Relaxed surfaces of Ca3IrN (Cmcm)

Miller indices refer to the conventional cell with roughly a = 3.6 Å, b = 12.2 Å, c = 9.4 Å. A slab's termination, or an adsorbate's site, needn't be the most stable one. Unless it was free, the lattice is the bulk crystal's, which may come from another functional.

A (130) slab (24 Ca, 8 Ir and 8 N atoms), relaxed in r2SCAN with the first 20 atoms held:
40
Lattice="8.1971 0 0 0 9.1763 0 0 0 24.413" pbc="T T F"
Ir 0.096 6.882 10.209
Ca 2.946 6.882 10.309
Ca 5.974 4.979 10.562
Ca 5.974 8.786 10.562
N 3.588 0 10.857
N 3.588 4.588 10.857
Ca 1.201 0.391 11.152
Ca 1.201 4.197 11.152
Ca 4.23 2.294 11.406
Ir 7.08 2.294 11.506
Ir 5.988 6.882 12.907
Ca 0.641 6.882 13.007
Ca 3.67 4.979 13.261
Ca 3.67 8.786 13.261
N 1.283 0 13.556
N 1.283 4.588 13.556
Ca 7.094 0.391 13.851
Ca 7.094 4.197 13.851
Ca 1.925 2.294 14.104
Ir 4.775 2.294 14.204
Ca 5.021 6.882 7.314
Ca 7.897 4.827 7.849
Ca 7.897 8.937 7.849
Ca 5.989 2.294 8.134
N 5.569 4.731 8.101
Ir 1.609 6.882 8.097
N 5.569 9.034 8.101
Ca 3.276 0.28 8.524
Ca 3.276 4.308 8.524
Ir 0.243 2.294 9.336
Ir 4.627 6.882 15.077
Ca 1.595 4.868 15.889
Ca 1.595 8.896 15.889
N 7.499 0.143 16.312
Ir 3.262 2.294 16.316
N 7.499 4.445 16.312
Ca 7.079 6.882 16.279
Ca 5.171 0.239 16.564
Ca 5.171 4.349 16.564
Ca 8.047 2.294 17.099

A (021) slab (36 Ca, 12 Ir and 12 N atoms), relaxed in r2SCAN with the first 22 atoms held:
60
Lattice="7.0977 0 0 1.7744 11.0932 0 0 0 30.4887" pbc="T T F"
N 1.774 3.503 12.666
N 5.323 3.503 12.666
Ca 1.774 10.212 13.682
Ca 5.323 10.212 13.682
Ca 3.549 4.738 13.789
Ca 7.098 4.738 13.789
Ir 1.774 7.174 13.989
Ir 5.323 7.174 13.989
Ca 1.774 2.08 14.654
Ca 5.323 2.08 14.654
N 3.549 10.801 15.244
N 7.098 10.801 15.244
Ca 3.549 8.428 15.835
Ca 7.098 8.428 15.835
Ir 3.549 3.334 16.5
Ir 7.098 3.334 16.5
Ca 1.774 5.77 16.699
Ca 5.323 5.77 16.699
Ca 3.549 0.296 16.807
Ca 7.098 0.296 16.807
N 3.549 7.005 17.822
N 7.098 7.005 17.822
Ca 1.843 2.15 8.32
Ca 3.539 6.43 8.476
Ca 7.108 6.545 8.457
Ca 5.641 1.318 8.705
Ir 6.71 3.869 8.933
Ca 5.25 9.388 8.864
Ir 4.096 3.751 8.976
Ca 1.649 9.525 9.402
N 0.719 0.603 9.772
N 5.304 7.287 9.794
N 1.796 7.24 9.921
Ca 1.784 4.901 10.69
Ir 3.921 10.977 10.792
Ca 5.353 5.13 10.98
Ir 6.435 10.766 10.974
Ca 7.091 2.281 11.485
Ca 3.617 2.367 11.514
Ca 3.6 7.948 11.498
Ca 7.04 7.897 11.554
Ca 1.832 2.61 18.935
Ca 5.272 2.56 18.991
Ca 5.255 8.141 18.974
Ca 1.782 8.227 19.004
Ca 3.519 5.378 19.509
Ir 4.212 10.835 19.515
Ir 6.726 10.624 19.697
Ca 7.089 5.607 19.799
N 7.076 3.268 20.568
N 3.568 3.221 20.695
N 8.153 9.905 20.717
Ca 7.223 0.982 21.087
Ir 4.776 6.757 21.512
Ca 3.622 1.119 21.625
Ir 2.162 6.639 21.556
Ca 3.231 9.19 21.784
Ca 1.765 3.963 22.032
Ca 5.333 4.077 22.013
Ca 7.029 8.358 22.169
